Relaxed structures: Fm-3m CaF2(110) on P-4m2 Ga2AsP(001) [zincblende (100)]

3 cells of CaF2(110) on 4 of Ga2AsP(001), with [001] along [110]; the film is strained by +1.9% and −3.9% in the plane and +1.5% along its normal. The learned potential PET-MAD placed the film on the substrate, for up to three pairs of terminations. DFT then relaxed up to 6 Å on each side of the interface, with the rest of the substrate held and the rest of the film rigid, and the same atoms of each slab alone.

The interface (16 As, 30 Ca, 60 F, 32 Ga and 16 P atoms), relaxed in r2SCAN+rVV10:
154
Lattice="3.9122 3.9122 0 -7.8245 7.8245 0 0 0 53.76" pbc="T T F"
Ga -1.956 3.915 6.871
Ga -5.868 7.827 6.871
As 0.32 3.918 6.984
As 3.59 3.916 6.99
As -3.592 7.83 6.984
As -0.322 7.828 6.99
Ga -0.001 1.961 8.513
Ga -3.913 5.873 8.513
Ga 0.001 5.872 8.516
Ga -3.911 9.784 8.516
P -1.954 1.963 9.889
P -5.866 5.875 9.889
P -1.957 5.862 9.89
P -5.869 9.774 9.89
Ga -1.956 3.912 11.22
Ga 1.956 3.912 11.22
Ga -5.868 7.824 11.22
Ga -1.956 7.824 11.22
As 0 0 12.66
As -3.912 3.912 12.66
As 0 3.912 12.66
As -3.912 7.824 12.66
Ga 0 1.956 14.099
Ga -3.912 5.868 14.099
Ga 0 5.868 14.099
Ga -3.912 9.781 14.099
P -1.956 1.956 15.44
P 1.956 1.956 15.44
P -5.868 5.868 15.44
P -1.956 5.868 15.44
Ga -1.956 3.912 16.782
Ga 1.956 3.912 16.782
Ga -5.868 7.824 16.782
Ga -1.956 7.824 16.782
As 0 0 18.221
As -3.912 3.912 18.221
As 0 3.912 18.221
As -3.912 7.824 18.221
Ga 0 1.956 19.66
Ga -3.912 5.868 19.66
Ga 0 5.868 19.66
Ga -3.912 9.781 19.66
P -1.956 1.956 21.001
P 1.956 1.956 21.001
P -5.868 5.868 21.001
P -1.956 5.868 21.001
Ga 1.943 3.919 22.334
Ga -5.865 7.822 22.324
Ga -1.966 3.915 22.369
Ga -1.943 7.817 22.352
As -0.001 0.008 23.732
As 0.008 3.943 23.801
As -3.919 7.784 23.757
As -0.008 7.814 23.827
Ga -3.909 9.767 25.124
Ga 0.039 1.955 25.181
Ga -3.942 5.867 25.266
Ga 0.003 5.868 25.305
P -1.872 2.109 26.621
P -1.994 5.728 26.646
P -5.974 6.034 26.58
P -5.826 9.552 26.558
Ga 2.304 3.862 27.15
Ga -2.15 7.845 27.44
F 3.512 3.991 28.798
F -3.561 7.294 28.96
Ca -5.81 7.699 29.03
F -1.236 8.354 29.105
Ca -2.919 4.927 29.34
Ca -0.56 2.402 29.402
F -0.7 4.595 29.412
F 1.611 1.951 29.577
F -2.725 2.766 29.563
F -2.767 10.465 30.847
Ca 2.757 2.92 31.237
F 2.566 5.189 31.238
Ca 0.191 5.627 31.246
F -2.139 5.984 31.199
Ca -2.408 8.216 31.203
F -4.685 8.428 31.218
F 0.484 3.344 31.383
F -4.051 4.071 31.371
F 3.817 3.893 33.145
F 1.862 2.01 33.197
Ca -0.454 2.334 33.198
F -0.808 4.67 33.213
Ca -3.074 4.961 33.207
F 1.183 6.551 33.192
F -3.355 7.252 33.199
Ca -5.641 7.574 33.181
F -1.528 9.235 33.151
Ca 2.808 2.998 35.131
F 0.51 3.307 35.132
F 2.5 5.298 35.131
Ca 0.2 5.607 35.131
F -2.098 5.916 35.132
F -0.108 7.906 35.131
Ca -2.408 8.215 35.131
F -4.706 8.524 35.132
F -2.716 10.515 35.131
F 1.848 2.038 37.079
Ca -0.452 2.346 37.079
F 3.77 3.959 37.079
F -0.76 4.646 37.079
Ca -3.06 4.955 37.079
F 1.162 6.568 37.079
F -3.368 7.254 37.079
Ca -5.668 7.563 37.079
F -1.446 9.176 37.079
Ca 2.808 2.998 39.027
F 0.51 3.307 39.027
F 2.5 5.298 39.027
Ca 0.2 5.607 39.027
F -2.098 5.916 39.027
F -0.108 7.906 39.027
Ca -2.408 8.215 39.027
F -4.706 8.524 39.027
F -2.716 10.515 39.027
F 1.848 2.038 40.974
Ca -0.452 2.346 40.974
F 3.77 3.959 40.975
F -0.76 4.646 40.974
Ca -3.06 4.955 40.974
F 1.162 6.568 40.975
F -3.368 7.254 40.974
Ca -5.668 7.563 40.974
F -1.446 9.176 40.975
Ca 2.808 2.998 42.898
F 0.51 3.307 42.931
F 2.502 5.299 42.93
Ca 0.2 5.606 42.898
F -2.098 5.915 42.931
F -0.107 7.907 42.93
Ca -2.408 8.215 42.898
F -4.706 8.524 42.931
F -2.715 10.516 42.93
F 1.842 2.03 44.847
F 3.776 3.963 44.845
F -0.766 4.638 44.847
F 1.168 6.571 44.845
F -3.374 7.246 44.847
F -1.44 9.18 44.845
Ca -0.452 2.344 44.962
Ca -3.06 4.952 44.962
Ca -5.668 7.56 44.962
Ca 2.81 2.996 46.64
Ca 0.201 5.605 46.64
Ca -2.407 8.213 46.64
F 0.572 3.365 46.847
F 2.442 5.238 46.838
F -2.036 5.974 46.847
F -0.166 7.846 46.838
F -4.644 8.582 46.847
F -2.774 10.454 46.838

The strained slab of Fm-3m CaF2(110) alone (30 Ca and 60 F atoms), relaxed in r2SCAN+rVV10:
90
Lattice="3.9122 3.9122 0 -7.8245 7.8245 0 0 0 30.72" pbc="T T F"
F 1.789 1.968 6.592
F 3.821 4 6.59
F -0.819 4.576 6.592
F 1.213 6.608 6.59
F -3.427 7.185 6.592
F -1.395 9.216 6.59
Ca -0.456 2.332 6.779
Ca -3.064 4.94 6.779
Ca -5.672 7.548 6.779
Ca 2.804 2.983 8.466
Ca 0.196 5.592 8.466
Ca -2.412 8.2 8.466
F 0.512 3.3 8.578
F 2.489 5.276 8.577
F -2.096 5.908 8.578
F -0.12 7.884 8.577
F -4.704 8.516 8.578
F -2.728 10.492 8.577
F 1.843 2.024 10.487
Ca -0.457 2.333 10.524
F 3.764 3.946 10.486
F -0.765 4.632 10.487
Ca -3.065 4.941 10.524
F 1.156 6.554 10.486
F -3.373 7.24 10.487
Ca -5.673 7.549 10.524
F -1.452 9.162 10.486
Ca 2.803 2.985 12.438
F 0.504 3.294 12.439
F 2.494 5.285 12.438
Ca 0.195 5.593 12.438
F -2.104 5.902 12.439
F -0.114 7.893 12.438
Ca -2.414 8.201 12.438
F -4.712 8.51 12.439
F -2.722 10.501 12.438
F 1.842 2.025 14.386
Ca -0.457 2.333 14.386
F 3.765 3.946 14.386
F -0.766 4.633 14.386
Ca -3.066 4.941 14.386
F 1.156 6.554 14.386
F -3.374 7.241 14.386
Ca -5.674 7.549 14.386
F -1.452 9.162 14.386
Ca 2.803 2.985 16.334
F 0.504 3.294 16.334
F 2.494 5.285 16.334
Ca 0.195 5.593 16.334
F -2.104 5.902 16.334
F -0.114 7.893 16.334
Ca -2.414 8.201 16.334
F -4.712 8.51 16.334
F -2.722 10.501 16.334
F 1.842 2.025 18.282
Ca -0.457 2.333 18.281
F 3.765 3.946 18.282
F -0.766 4.633 18.282
Ca -3.066 4.941 18.281
F 1.156 6.554 18.282
F -3.374 7.241 18.282
Ca -5.674 7.549 18.281
F -1.452 9.162 18.282
Ca 2.803 2.985 20.205
F 0.505 3.294 20.238
F 2.496 5.286 20.237
Ca 0.195 5.593 20.205
F -2.103 5.902 20.238
F -0.112 7.894 20.237
Ca -2.413 8.201 20.205
F -4.712 8.51 20.238
F -2.72 10.502 20.237
F 1.837 2.016 22.154
F 3.771 3.95 22.152
F -0.771 4.624 22.154
F 1.163 6.558 22.152
F -3.379 7.233 22.154
F -1.446 9.166 22.152
Ca -0.458 2.331 22.269
Ca -3.066 4.939 22.269
Ca -5.674 7.547 22.269
Ca 2.804 2.983 23.947
Ca 0.196 5.591 23.947
Ca -2.412 8.2 23.947
F 2.437 5.225 24.145
F -0.171 7.833 24.145
F -2.78 10.441 24.145
F 0.566 3.352 24.154
F -2.042 5.96 24.154
F -4.65 8.568 24.154

The interface (16 As, 30 Ca, 60 F, 32 Ga and 16 P atoms), relaxed in r2SCAN+rVV10:
154
Lattice="3.9122 3.9122 0 -7.8245 7.8245 0 0 0 53.76" pbc="T T F"
Ga -0.003 5.868 6.844
Ga -3.915 9.78 6.844
P -1.734 1.958 6.958
P 1.727 1.96 6.96
P -5.646 5.87 6.958
P -2.185 5.872 6.96
Ga -1.958 3.914 8.386
Ga 1.952 3.914 8.389
Ga -5.87 7.826 8.386
Ga -1.961 7.826 8.389
As -0.003 0.003 9.849
As -3.915 3.915 9.849
As -0.002 3.91 9.851
As -3.914 7.822 9.851
Ga 0 1.956 11.274
Ga -3.912 5.868 11.274
Ga 0 5.868 11.274
Ga -3.912 9.781 11.274
P -1.956 1.956 12.615
P 1.956 1.956 12.615
P -5.868 5.868 12.615
P -1.956 5.868 12.615
Ga -1.956 3.912 13.957
Ga 1.956 3.912 13.957
Ga -5.868 7.824 13.957
Ga -1.956 7.824 13.957
As 0 0 15.396
As -3.912 3.912 15.396
As 0 3.912 15.396
As -3.912 7.824 15.396
Ga 0 1.956 16.835
Ga -3.912 5.868 16.835
Ga 0 5.868 16.835
Ga -3.912 9.781 16.835
P -1.956 1.956 18.177
P 1.956 1.956 18.177
P -5.868 5.868 18.177
P -1.956 5.868 18.177
Ga -1.956 3.912 19.518
Ga 1.956 3.912 19.518
Ga -5.868 7.824 19.518
Ga -1.956 7.824 19.518
As 0 0 20.957
As -3.912 3.912 20.957
As 0 3.912 20.957
As -3.912 7.824 20.957
Ga 0.018 1.95 22.391
Ga -3.921 5.876 22.38
Ga 0.002 5.866 22.379
Ga -3.917 9.781 22.42
P 1.965 5.846 23.701
P -1.964 5.877 23.692
P 1.944 1.95 23.778
P -5.849 5.884 23.753
Ga -1.956 3.903 24.991
Ga 1.957 3.927 25.105
Ga -1.923 7.822 25.058
Ga -5.855 7.817 25.152
As -0.078 4.174 26.52
As 0.05 7.528 26.532
As -3.839 8.083 26.593
As -3.945 11.491 26.617
Ga -3.54 5.837 27.158
Ga -0.111 1.983 27.351
F -2.368 5.963 28.834
F 0.637 2.445 29.1
Ca 0.04 5.717 29.139
F 2.215 5.174 29.208
Ca 2.872 2.95 29.438
Ca -2.537 8.269 29.471
F -2.722 10.458 29.463
F -0.354 7.826 29.593
F -4.716 8.596 29.595
F -0.863 4.562 30.905
Ca -0.533 2.288 31.221
F 3.707 3.974 31.301
Ca -3.157 4.86 31.304
F 1.103 6.479 31.307
F -3.34 7.13 31.291
Ca -5.719 7.562 31.294
F 1.758 2.099 31.391
F -1.516 9.188 31.425
F 0.371 3.327 33.192
F 2.455 5.266 33.248
Ca 0.173 5.586 33.242
F -2.106 5.826 33.202
F -4.74 8.486 33.234
Ca 2.74 2.978 33.256
F -0.154 7.86 33.258
Ca -2.46 8.181 33.255
F -2.805 10.504 33.27
F 1.797 2.012 35.181
Ca -0.503 2.321 35.181
F 3.719 3.934 35.181
F -0.812 4.62 35.181
Ca -3.111 4.929 35.181
F 1.111 6.542 35.181
F -3.42 7.229 35.181
Ca -5.719 7.537 35.181
F -1.497 9.15 35.181
Ca 2.757 2.973 37.129
F 0.459 3.282 37.129
F 2.449 5.272 37.129
Ca 0.149 5.581 37.129
F -2.149 5.89 37.129
F -0.159 7.881 37.129
Ca -2.459 8.189 37.129
F -4.757 8.498 37.129
F -2.768 10.489 37.129
F 1.797 2.012 39.077
Ca -0.503 2.321 39.077
F 3.719 3.934 39.077
F -0.812 4.62 39.077
Ca -3.111 4.929 39.077
F 1.111 6.542 39.077
F -3.42 7.229 39.077
Ca -5.719 7.537 39.077
F -1.497 9.15 39.077
Ca 2.757 2.973 41.024
F 0.459 3.282 41.025
F 2.449 5.272 41.024
Ca 0.149 5.581 41.024
F -2.149 5.89 41.025
F -0.159 7.881 41.024
Ca -2.459 8.189 41.024
F -4.757 8.498 41.025
F -2.768 10.489 41.024
Ca -0.503 2.32 42.948
Ca -3.111 4.929 42.948
Ca -5.719 7.537 42.948
F 1.798 2.013 42.98
F 3.719 3.934 42.981
F -0.81 4.621 42.98
F 1.111 6.542 42.981
F -3.418 7.23 42.98
F -1.497 9.15 42.981
F 0.465 3.285 44.895
F 2.443 5.264 44.897
F -2.143 5.894 44.895
F -0.165 7.872 44.897
F -4.751 8.502 44.895
F -2.773 10.48 44.897
Ca 2.757 2.97 45.011
Ca 0.149 5.578 45.011
Ca -2.459 8.187 45.011
Ca -0.502 2.319 46.69
Ca -3.11 4.927 46.69
Ca -5.718 7.535 46.69
F 1.739 1.952 46.888
F 3.781 3.992 46.897
F -0.869 4.56 46.888
F 1.173 6.6 46.897
F -3.477 7.168 46.888
F -1.436 9.208 46.897
